Relaxed crystal structures

FeBi (P63/mmc), relaxed in r2SCAN:
{"group": "P6_3/mmc", "cell": {"a": 4.34, "c": 5.24}, "sites": [["Fe", "2a", 0, 0, 0], ["Bi", "2c", "1/3", "2/3", 0.25]]}
